Relaxed structures from a DFT study of an N vacancy near the interface of SiO2 on Si3N4

They can include metastable forms and reference structures, such as a clean host or a free molecule. Learned potentials proposed many of the starting structures, and made any amorphous part.

A periodic cell (H11N80O75Si97, charge -1), relaxed in r2SCAN:
263
Lattice="11.3 0 0 0 11.3 0 0.0291 0.0511 25.4063" pbc="T T T"
O 6.319 10.145 0.108
Si 6.885 8.623 0.217
N 1.815 6.481 0.325
Si 3.228 9.742 0.287
O 10.514 10.586 0.322
O 8.984 5.94 0.364
N 10.737 7.868 0.409
Si 9.659 2.253 0.684
O 4.999 5.933 0.783
N 4.202 8.376 0.786
O 11.114 2.947 0.918
N 1.691 9.276 0.863
Si 1.178 2.009 1.045
Si 6.133 4.812 1.083
N 3.799 11.155 1.064
N 8.333 3.106 1.277
Si 3.496 3.832 1.299
Si 5.534 10.919 1.257
Si 10.027 6.625 1.396
N 6.295 1.048 1.587
O 2.586 2.534 1.646
N 5.104 3.519 1.706
N 9.29 0.874 1.834
N 6.65 7.964 1.8
Si 1.542 6.134 1.945
Si 10.643 11.124 1.886
N 11.221 5.505 1.971
Si 7.8 1.604 2.063
N 0.699 0.879 2.206
N 2.733 4.964 2.308
Si 5.053 8.417 2.346
N 7.131 5.288 2.42
Si 1.333 9.19 2.568
Si 5.541 2.161 2.701
Si 8.065 3.9 2.794
N 5.233 10.056 2.77
Si 7.424 6.934 2.933
N 9.18 7.123 2.878
N 11.012 9.77 2.859
Si 3.783 11.021 2.863
H 10.298 9.055 2.96
N 1.501 7.538 3.06
N 7.094 2.554 3.392
Si 11.009 4.606 3.429
H 3.659 6.869 3.434
N 2.417 10.179 3.494
N 4.337 1.261 3.599
N 0.911 3.418 3.711
N 9.526 3.834 3.717
N 4.432 7.479 3.652
Si 0.739 1.69 3.826
Si 2.414 4.235 3.824
H 9.749 1.805 4.134
N 10.523 1.265 4.485
Si 9.699 6.718 4.512
N 11.194 5.979 4.611
N 6.859 7.385 4.554
N 2.44 5.649 4.718
Si 1.373 6.903 4.714
N 2.003 1.136 4.874
N 3.487 3.52 4.942
Si 3.561 1.861 5.074
N 8.477 5.552 5.072
Si 5.27 7.21 5.128
Si 1.936 10.71 5.093
H 7.485 2.443 5.165
Si 9.078 4.024 5.449
N 0.415 10.417 5.738
Si 10.384 0.305 5.843
N 9.32 7.77 5.825
N 8.128 2.698 5.924
Si 3.343 4.965 5.942
Si 7.83 6.841 5.892
N 4.884 5.679 5.991
H 5.584 10.724 6.094
N 1.887 7.657 6.205
N 3.086 10.125 6.237
N 9.014 10.674 6.274
H 10.864 5.021 6.425
N 5.098 8.29 6.502
N 4.206 1.523 6.637
N 10.18 4.319 6.682
Si 3.383 8.498 6.786
Si 4.382 11.105 6.832
Si 9.387 9.075 6.886
N 7.034 6.529 7.348
N 10.846 0.84 7.371
N 2.357 5.087 7.383
Si 5.817 5.251 7.391
Si 7.487 2.469 7.495
N 6.068 3.529 7.524
Si 0.484 10.666 7.473
Si 1.873 6.725 7.733
N 7.758 9.137 7.702
Si 8.055 10.877 7.728
N 6.852 0.825 7.784
Si 6.381 8.12 7.783
N 10.843 9.28 7.943
Si 4.69 2.539 8.045
N 0.595 3.152 8.29
Si 10.259 3.779 8.275
N 3.215 7.632 8.291
N 1.693 0.255 8.408
N 8.898 2.72 8.509
N 4.359 10.764 8.522
Si 0.511 1.5 8.588
Si 1.996 3.986 8.671
N 4.93 5.472 8.834
N 0.609 6.902 8.905
N 3.251 2.908 8.955
Si 5.737 0.364 9.113
N 8.88 11.174 9.202
Si 0.298 8.56 9.285
Si 4.337 6.964 9.417
N 5.677 8.058 9.356
Si 2.831 10.804 9.479
N 5.303 1.908 9.583
H 5.346 4.928 9.584
N 10.229 4.852 9.614
Si 9.316 1.502 9.665
N 1.762 9.458 9.868
N 10.958 1.395 10.072
N 1.755 4.843 10.15
H 9.409 4.795 10.201
Si 0.274 5.725 10.206
N 6.461 10.599 10.19
Si 3.818 2.193 10.474
Si 5.806 9.108 10.668
Si 8.006 11.134 10.666
N 10.868 8.681 10.83
N 3.445 0.482 10.891
N 8.256 1.541 11
N 3.881 6.537 11.03
H 8.782 7.027 11.058
Si 2.969 5.035 11.327
Si 1.076 9.324 11.448
N 4.283 9.25 11.497
Si 0.473 1.33 11.631
N 3.722 3.479 11.682
N 11.189 6.275 11.834
Si 9.965 7.552 11.757
O 6.803 8.694 11.9
Si 3.705 7.792 12.242
N 0.77 10.786 12.205
Si 4.106 10.821 12.231
N 8.425 10.723 12.284
N 1.988 8.109 12.409
Si 8.751 1.148 12.588
N 10.356 1.659 12.765
O 2.274 5.465 12.75
Si 1.179 6.659 12.924
Si 7.059 9.95 12.939
N 5.702 11.084 12.896
O 5.389 4.869 13.024
Si 4.354 3.623 13.319
N 9.569 8.191 13.305
H 10.131 9.015 13.508
O 3.11 10.822 13.546
O 7.659 1.554 13.75
O 5.121 2.271 13.692
N 4.67 7.382 13.732
Si 1.464 10.792 13.732
O 7.401 6.77 13.847
Si 5.89 6.122 13.923
Si 6.121 1.065 13.963
Si 11.203 1.98 14.168
O 0.883 3.266 14.321
Si 8.306 8.01 14.446
O 0.893 6.886 14.524
O 0.86 0.72 14.572
O 3.377 3.843 14.639
N 7.286 9.427 14.574
O 0.998 9.532 14.644
O 10.083 2.165 15.31
O 6.06 5.309 15.33
Si 4.552 8.265 15.257
O 5.935 0.379 15.433
Si 1.413 8.175 15.387
Si 2.033 3.393 15.457
O 3.001 8.192 15.664
Si 6.009 10.048 15.668
O 8.968 7.859 15.927
O 2.274 1.972 16.27
O 5.42 7.46 16.427
O 1.399 4.457 16.559
Si 6.178 6.061 16.743
O 10.325 5.832 16.828
Si 10.13 2.005 16.889
O 0.799 8.217 16.886
Si 9.157 6.882 17.204
O 8.654 1.501 17.255
O 6.133 9.982 17.318
Si 1.6 0.941 17.373
O 11.293 0.995 17.355
Si 0.043 4.732 17.442
O 7.674 6.218 17.361
O 1.903 10.613 17.435
O 10.45 3.401 17.618
O 5.369 5.138 17.756
Si 1.18 9.278 18.065
O 4.64 2.772 18.339
Si 7.887 1.806 18.623
O 7.218 3.282 18.604
O 9.561 7.6 18.62
O 2.208 1.572 18.745
Si 5.729 3.915 18.723
O 11.06 9.742 18.707
Si 5.778 10.778 18.681
O 4.305 0.142 18.8
O 6.733 0.745 18.845
O 0.413 5.204 18.936
Si 3.775 1.644 19.12
O 2.056 8.446 19.188
Si 9.93 8.91 19.514
O 8.979 1.548 19.78
O 8.531 9.674 19.782
O 5.989 9.851 20.007
O 5.661 4.609 20.178
O 3.804 6.595 20.183
Si 0.672 5.026 20.512
Si 2.476 7.508 20.46
O 3.888 2.163 20.648
O 1.784 3.855 20.682
O 1.292 6.48 20.945
Si 7.349 9.869 20.89
O 10.572 8.781 21.02
Si 4.789 5.637 21.067
Si 8.928 1.012 21.301
O 10.617 4.579 21.344
Si 3.078 3.286 21.474
O 10.22 0.094 21.627
O 7.638 11.335 21.576
O 2.883 8.485 21.702
O 3.915 4.593 21.96
O 5.773 6.545 21.952
O 7.297 8.698 22.011
O 8.924 2.423 22.106
Si 10.826 9.978 22.116
O 1.107 10.279 22.343
Si 10.026 3.558 22.497
O 2.628 2.475 22.774
Si 6.81 7.388 22.855
Si 2.185 9.229 22.943
O 11.27 2.67 22.998
O 8.081 6.452 23.25
O 10.139 9.465 23.483
Si 1.394 2.932 23.674
O 9.354 4.327 23.755
O 1.434 4.615 23.752
O 1.283 8.161 23.773
O 3.682 6.548 23.982
O 3.219 9.851 24.04
Si 8.327 5.368 24.445
N 6.12 7.778 24.373
Si 2.544 5.503 24.558
H 9.561 1.796 24.728
O 1.518 1.86 24.887
O 6.915 4.766 25.015
Si 4.708 7.169 25.115
Si 9.975 9.27 25.073
O 3.37 4.237 25.155
O 8.456 8.883 25.323
Si 1.092 7.999 25.366

A periodic cell (H11N80O75Si97, net moment 1 μB), relaxed in r2SCAN:
263
Lattice="11.3 0 0 0 11.3 0 0.0291 0.0511 25.4063" pbc="T T T"
O 6.322 10.145 0.109
Si 6.891 8.623 0.207
N 1.82 6.484 0.326
Si 3.231 9.745 0.291
O 10.517 10.584 0.313
O 8.987 5.933 0.375
N 10.737 7.87 0.407
Si 9.662 2.254 0.68
O 5.002 5.935 0.783
N 4.207 8.376 0.782
O 11.116 2.948 0.922
N 1.695 9.278 0.869
Si 1.182 2.012 1.049
Si 6.133 4.812 1.083
N 3.801 11.157 1.071
N 8.334 3.102 1.276
Si 3.498 3.832 1.304
Si 5.537 10.918 1.258
Si 10.031 6.628 1.396
N 6.296 1.046 1.592
O 2.585 2.538 1.661
N 5.106 3.519 1.712
N 9.294 0.873 1.834
N 6.657 7.967 1.796
Si 1.548 6.138 1.944
Si 10.645 11.122 1.875
N 11.227 5.51 1.973
Si 7.803 1.601 2.062
N 0.698 0.881 2.21
N 2.74 4.97 2.314
Si 5.057 8.417 2.339
N 7.13 5.287 2.424
Si 1.333 9.193 2.568
Si 5.545 2.161 2.703
Si 8.065 3.898 2.788
N 5.235 10.054 2.774
Si 7.425 6.934 2.929
N 9.18 7.119 2.885
H 10.3 9.054 2.95
N 11.011 9.773 2.86
Si 3.787 11.019 2.865
N 1.5 7.542 3.062
N 7.1 2.552 3.395
Si 11.01 4.61 3.425
H 3.668 6.86 3.424
N 2.417 10.182 3.501
N 4.34 1.262 3.608
N 4.432 7.479 3.648
N 0.911 3.424 3.716
N 9.526 3.84 3.713
Si 0.737 1.696 3.823
Si 2.413 4.24 3.825
H 9.74 1.785 4.112
N 10.521 1.281 4.497
Si 9.695 6.716 4.516
N 11.191 5.981 4.617
N 6.859 7.378 4.559
N 2.436 5.655 4.722
Si 1.367 6.907 4.707
N 1.998 1.144 4.882
N 3.482 3.525 4.952
Si 3.559 1.866 5.071
N 8.483 5.546 5.099
Si 5.267 7.213 5.123
Si 1.932 10.719 5.088
H 7.485 2.443 5.16
Si 9.085 4.013 5.438
N 0.408 10.429 5.741
Si 10.376 0.316 5.846
N 9.312 7.774 5.83
N 8.128 2.693 5.924
Si 3.335 4.971 5.943
Si 7.825 6.839 5.896
N 4.875 5.686 6.002
H 5.582 10.725 6.121
N 1.874 7.666 6.203
N 3.076 10.134 6.246
N 9.008 10.683 6.285
H 10.904 4.97 6.391
N 5.089 8.293 6.505
N 4.204 1.53 6.644
N 10.216 4.276 6.658
Si 3.373 8.504 6.777
Si 4.37 11.111 6.839
Si 9.373 9.078 6.881
N 10.83 0.837 7.392
N 2.335 5.098 7.387
Si 5.813 5.263 7.392
N 7.028 6.54 7.36
Si 7.487 2.475 7.489
N 6.072 3.54 7.532
Si 0.477 10.661 7.464
Si 1.856 6.741 7.73
N 7.751 9.146 7.715
Si 8.054 10.878 7.736
N 6.858 0.831 7.795
Si 6.369 8.13 7.784
N 10.828 9.288 7.948
Si 4.691 2.552 8.035
N 0.589 3.139 8.336
Si 10.261 3.779 8.261
N 3.194 7.652 8.294
N 1.692 0.252 8.396
N 8.905 2.717 8.51
N 4.35 10.781 8.538
Si 0.52 1.488 8.581
Si 1.99 3.997 8.67
N 4.922 5.486 8.837
N 0.601 6.921 8.921
N 3.256 2.932 8.954
Si 5.737 0.378 9.107
N 8.873 11.174 9.228
Si 0.271 8.572 9.288
Si 4.322 6.981 9.405
N 5.656 8.082 9.364
Si 2.823 10.822 9.478
N 5.311 1.923 9.583
N 10.221 4.849 9.601
H 5.357 4.963 9.592
Si 9.308 1.503 9.66
N 1.732 9.491 9.889
N 10.979 1.355 10.104
H 9.343 4.914 10.095
N 1.728 4.84 10.153
Si 0.252 5.734 10.203
N 6.438 10.624 10.209
Si 3.84 2.223 10.46
Si 5.769 9.134 10.675
Si 7.983 11.146 10.686
N 10.838 8.692 10.843
N 3.371 0.542 10.892
N 8.263 1.558 11.002
N 3.853 6.558 11.018
H 8.745 7.047 11.058
Si 2.951 5.048 11.313
Si 1.055 9.291 11.449
N 4.243 9.295 11.516
Si 0.241 1.052 11.681
N 3.673 3.474 11.695
N 11.154 6.282 11.835
Si 9.925 7.56 11.771
O 6.742 8.73 11.929
Si 3.663 7.809 12.227
Si 4.08 10.885 12.234
N 0.714 10.741 12.27
N 8.359 10.758 12.329
N 1.949 8.11 12.406
Si 8.678 1.176 12.603
O 2.244 5.457 12.729
N 10.317 1.608 12.815
Si 1.149 6.643 12.922
N 5.664 11.158 12.918
O 5.342 4.868 13.043
Si 6.981 9.98 12.976
Si 4.288 3.646 13.349
N 9.502 8.186 13.319
O 3.055 10.976 13.505
H 10.12 8.944 13.598
O 7.618 1.67 13.733
N 4.514 7.337 13.742
O 5.05 2.305 13.764
O 7.307 6.798 13.789
Si 1.467 10.776 13.804
Si 5.804 6.154 13.92
Si 6.096 1.133 13.995
Si 11.145 1.944 14.24
O 0.896 3.17 14.23
Si 8.218 8 14.448
O 0.927 6.858 14.527
O 0.744 0.643 14.629
N 7.178 9.415 14.603
O 3.303 3.892 14.662
O 1.186 9.479 14.71
Si 4.056 8.049 15.285
O 10.063 2.227 15.377
O 5.977 5.42 15.354
Si 1.678 8.073 15.361
O 4.553 9.598 15.376
O 6.055 0.474 15.48
Si 1.957 3.39 15.453
Si 6.039 10.16 15.737
O 8.884 7.816 15.918
O 2.209 1.975 16.264
O 1.211 4.434 16.499
O 4.926 7.37 16.525
Si 5.934 6.114 16.798
O 10.094 5.75 16.896
O 1.152 8.1 16.896
Si 10.098 1.973 16.958
Si 8.977 6.877 17.239
O 8.628 1.423 17.271
Si 1.585 0.921 17.386
O 11.275 0.962 17.373
O 7.417 6.406 17.415
O 6.201 9.971 17.351
O 1.913 10.601 17.424
Si 11.208 4.715 17.475
O 10.386 3.35 17.731
O 5.243 5.044 17.742
Si 1.268 9.231 18.067
O 4.649 2.686 18.347
Si 7.864 1.783 18.635
O 7.208 3.264 18.554
O 9.463 7.58 18.63
O 11.075 9.607 18.589
O 2.209 1.539 18.748
Si 5.706 3.861 18.717
Si 5.786 10.745 18.723
O 4.295 0.071 18.828
O 6.7 0.741 18.893
O 0.379 5.222 18.927
Si 3.774 1.582 19.143
O 2.119 8.489 19.254
Si 9.931 8.887 19.486
O 8.963 1.548 19.785
O 8.564 9.704 19.775
O 6.018 9.811 20.031
O 5.679 4.582 20.16
O 3.839 6.583 20.185
Si 0.678 5.025 20.503
Si 2.519 7.498 20.491
O 1.795 3.853 20.65
O 3.879 2.127 20.658
O 1.317 6.473 20.931
Si 7.387 9.854 20.903
O 10.602 8.791 20.979
Si 4.818 5.611 21.063
Si 8.942 1.007 21.308
O 10.633 4.575 21.348
Si 3.076 3.273 21.464
O 10.245 0.096 21.608
O 7.662 11.318 21.595
O 2.929 8.451 21.745
O 3.931 4.571 21.945
O 5.807 6.513 21.949
O 7.343 8.671 22.008
O 8.937 2.418 22.109
Si 10.849 9.975 22.094
O 1.134 10.263 22.314
Si 10.036 3.555 22.502
O 2.623 2.475 22.768
Si 6.831 7.371 22.855
O 11.276 2.664 23.006
Si 2.202 9.226 22.95
O 8.101 6.443 23.261
O 10.16 9.464 23.462
Si 1.399 2.934 23.679
O 9.365 4.317 23.766
O 1.439 4.617 23.75
O 1.288 8.168 23.779
O 3.688 6.541 23.98
O 3.224 9.864 24.048
N 6.126 7.775 24.365
Si 8.336 5.357 24.454
Si 2.548 5.503 24.559
H 9.566 1.793 24.726
O 1.53 1.865 24.895
O 6.92 4.762 25.02
Si 4.714 7.167 25.109
Si 9.981 9.269 25.054
O 3.368 4.236 25.161
O 8.459 8.885 25.299
Si 1.095 8.001 25.37

A periodic cell (H11N80O75Si97, charge -1), relaxed in r2SCAN:
263
Lattice="11.3 0 0 0 11.3 0 0.0291 0.0511 25.4063" pbc="T T T"
O 6.308 10.149 0.134
Si 6.887 8.632 0.23
N 1.802 6.471 0.333
Si 3.224 9.734 0.306
O 10.525 10.595 0.305
O 8.99 5.921 0.373
N 10.726 7.869 0.407
Si 9.637 2.253 0.673
O 5.008 5.928 0.786
N 4.197 8.368 0.804
O 11.096 2.938 0.91
N 1.684 9.268 0.871
Si 1.168 2.012 1.042
Si 6.136 4.801 1.08
N 3.784 11.149 1.088
N 8.317 3.103 1.292
Si 3.488 3.83 1.32
Si 5.518 10.916 1.282
Si 10.018 6.627 1.403
N 6.277 1.044 1.615
O 2.568 2.538 1.665
N 5.098 3.516 1.723
N 9.268 0.864 1.808
N 6.644 7.972 1.815
Si 10.63 11.127 1.871
N 11.207 5.506 1.99
Si 1.53 6.13 1.954
Si 7.786 1.601 2.073
N 0.686 0.881 2.203
N 2.722 4.963 2.328
N 7.121 5.286 2.426
Si 5.043 8.415 2.363
Si 1.311 9.19 2.569
Si 5.527 2.159 2.727
Si 8.048 3.898 2.806
N 10.987 9.77 2.841
N 5.215 10.053 2.797
Si 7.405 6.931 2.943
N 9.162 7.121 2.889
H 10.272 9.057 2.945
Si 3.764 11.017 2.887
N 1.477 7.539 3.066
N 7.085 2.55 3.411
Si 10.985 4.614 3.449
H 3.631 6.874 3.435
N 2.389 10.179 3.506
N 4.314 1.265 3.63
N 0.884 3.422 3.728
N 9.502 3.838 3.74
N 4.411 7.471 3.661
Si 0.712 1.691 3.822
Si 2.389 4.24 3.844
H 9.735 1.881 4.098
N 10.467 1.274 4.434
Si 9.666 6.722 4.526
N 11.165 5.99 4.633
N 6.826 7.379 4.564
N 2.42 5.665 4.725
Si 1.345 6.915 4.721
N 1.961 1.136 4.893
N 3.435 3.519 4.986
Si 3.525 1.857 5.106
N 8.443 5.553 5.088
Si 5.239 7.196 5.141
Si 1.889 10.709 5.097
H 7.433 2.45 5.214
Si 9.037 4.026 5.468
N 0.323 10.405 5.667
Si 10.28 0.307 5.776
N 9.269 7.776 5.835
Si 7.788 6.839 5.904
N 8.08 2.707 5.968
Si 3.304 4.983 5.962
N 4.868 5.653 6.004
N 1.843 7.695 6.204
N 3.066 10.136 6.232
N 8.916 10.68 6.263
H 10.821 5.037 6.423
H 5.54 10.669 6.409
N 5.058 8.266 6.523
N 4.171 1.529 6.678
N 10.144 4.334 6.693
Si 3.351 8.513 6.791
Si 9.293 9.082 6.886
Si 4.271 11.125 6.968
N 10.732 0.854 7.304
N 2.271 5.161 7.367
Si 5.791 5.259 7.423
N 7.006 6.538 7.372
Si 0.353 10.637 7.38
Si 7.467 2.481 7.557
N 6.059 3.532 7.637
Si 1.817 6.788 7.744
N 7.696 9.153 7.724
Si 6.33 8.121 7.824
Si 7.982 10.892 7.75
N 6.796 0.864 7.905
N 10.752 9.279 7.943
Si 4.667 2.545 8.09
N 1.619 0.208 8.157
N 0.574 3.158 8.276
Si 10.241 3.796 8.281
N 3.161 7.683 8.313
Si 0.513 1.492 8.423
N 8.913 2.713 8.533
Si 1.952 4.059 8.638
N 4.204 10.841 8.688
N 4.891 5.529 8.832
N 3.256 3.075 8.878
N 0.572 6.939 8.943
Si 5.654 0.367 9.228
N 8.876 11.161 9.193
Si 0.22 8.597 9.308
Si 4.295 7.008 9.438
N 5.63 8.117 9.403
Si 2.583 10.956 9.451
Si 9.37 1.464 9.633
N 10.225 4.848 9.632
H 5.253 4.964 9.593
N 5.093 1.855 9.704
N 1.662 9.544 9.862
N 11.059 1.286 9.984
N 1.72 4.825 10.17
H 9.376 4.843 10.178
Si 0.261 5.734 10.235
N 6.459 10.632 10.262
Si 3.558 2.287 10.426
N 2.395 0.99 10.674
Si 8.03 11.134 10.681
Si 5.813 9.135 10.771
N 10.884 8.665 10.896
N 8.389 1.536 11.016
N 3.863 6.5 11.028
H 8.802 7.011 11.102
Si 0.598 0.864 11.395
Si 2.955 5.026 11.354
Si 1.159 9.208 11.471
N 4.334 9.229 11.638
N 3.677 3.466 11.711
Si 9.987 7.517 11.809
N 11.198 6.24 11.872
O 6.931 8.69 11.902
N 8.594 10.687 12.249
Si 3.797 7.704 12.304
N 0.897 10.685 12.267
N 2.033 8.024 12.397
Si 8.977 1.096 12.547
N 10.683 1.572 12.624
O 2.27 5.41 12.784
O 5.577 4.727 12.98
Si 1.2 6.614 12.964
Si 7.296 9.869 13.011
N 5.914 10.931 13.089
Si 4.393 10.061 13.244
Si 4.516 3.515 13.279
N 9.654 8.123 13.366
O 5.341 2.183 13.631
H 10.238 8.92 13.6
O 3.165 11.116 13.619
O 7.913 1.492 13.734
N 4.797 7.178 13.685
Si 1.588 10.756 13.825
Si 6.008 5.976 13.946
O 7.521 6.669 13.912
Si 6.356 1.004 14.021
Si 0.032 1.912 14.145
O 1.13 3.093 14.174
Si 8.416 7.906 14.531
O 0.823 0.594 14.646
O 3.555 3.737 14.616
O 0.993 6.843 14.569
N 7.501 9.362 14.638
O 1.205 9.443 14.657
Si 4.663 8.399 15.002
O 10.197 2.23 15.234
Si 2.197 3.29 15.399
O 6.152 5.161 15.354
Si 1.617 8.092 15.434
O 6.241 0.396 15.534
O 3.196 8.08 15.697
Si 6.216 10.022 15.764
O 9.131 7.799 15.984
O 2.395 1.871 16.216
O 5.662 7.486 16.219
O 1.474 4.341 16.459
Si 6.271 6.075 16.688
Si 10.207 2.003 16.829
O 10.46 5.791 16.843
O 0.95 8.164 16.908
O 8.725 1.524 17.202
Si 9.262 6.802 17.243
O 0.069 0.986 17.285
O 7.783 6.138 17.335
Si 1.679 0.908 17.357
Si 0.171 4.67 17.41
O 6.355 9.97 17.416
O 1.962 10.587 17.46
O 10.535 3.372 17.597
O 5.437 5.236 17.774
Si 1.25 9.243 18.083
O 4.695 2.836 18.334
O 7.288 3.321 18.547
Si 7.966 1.848 18.582
O 4.401 0.178 18.738
O 2.282 1.588 18.707
Si 5.803 3.976 18.693
O 9.646 7.51 18.676
O 11.101 9.683 18.683
Si 5.883 10.814 18.703
O 6.811 0.804 18.871
O 0.586 5.12 18.898
Si 3.854 1.67 19.087
O 2.116 8.451 19.234
Si 9.985 8.858 19.523
O 9.067 1.575 19.736
O 8.579 9.613 19.793
O 6.035 9.914 20.056
O 5.748 4.619 20.177
O 3.851 6.572 20.203
Si 0.75 4.992 20.495
Si 2.528 7.486 20.482
O 3.948 2.137 20.637
O 1.85 3.824 20.717
O 1.334 6.456 20.934
Si 7.411 9.871 20.905
O 10.639 8.774 21.027
Si 4.854 5.62 21.07
Si 9.009 1.025 21.255
O 10.674 4.567 21.306
Si 3.155 3.255 21.485
O 10.3 0.104 21.584
O 7.736 11.341 21.562
O 2.922 8.451 21.738
O 4.001 4.559 21.965
O 5.81 6.548 21.969
O 7.327 8.716 22.043
O 8.98 2.429 22.072
Si 10.872 9.985 22.108
O 1.152 10.275 22.357
Si 10.071 3.566 22.473
O 2.69 2.459 22.792
Si 6.833 7.402 22.871
O 11.31 2.676 22.989
Si 2.212 9.213 22.958
O 8.104 6.47 23.273
O 10.153 9.486 23.47
Si 1.436 2.929 23.663
O 9.376 4.337 23.726
O 1.468 4.613 23.735
O 1.288 8.155 23.782
O 3.689 6.549 23.997
O 3.237 9.838 24.062
Si 8.343 5.36 24.441
N 6.127 7.785 24.388
Si 2.552 5.503 24.567
H 9.526 1.82 24.709
O 1.533 1.87 24.891
O 6.928 4.756 25.014
Si 4.717 7.17 25.125
Si 9.977 9.279 25.059
O 3.371 4.239 25.177
O 8.455 8.905 25.325
Si 1.085 7.992 25.372
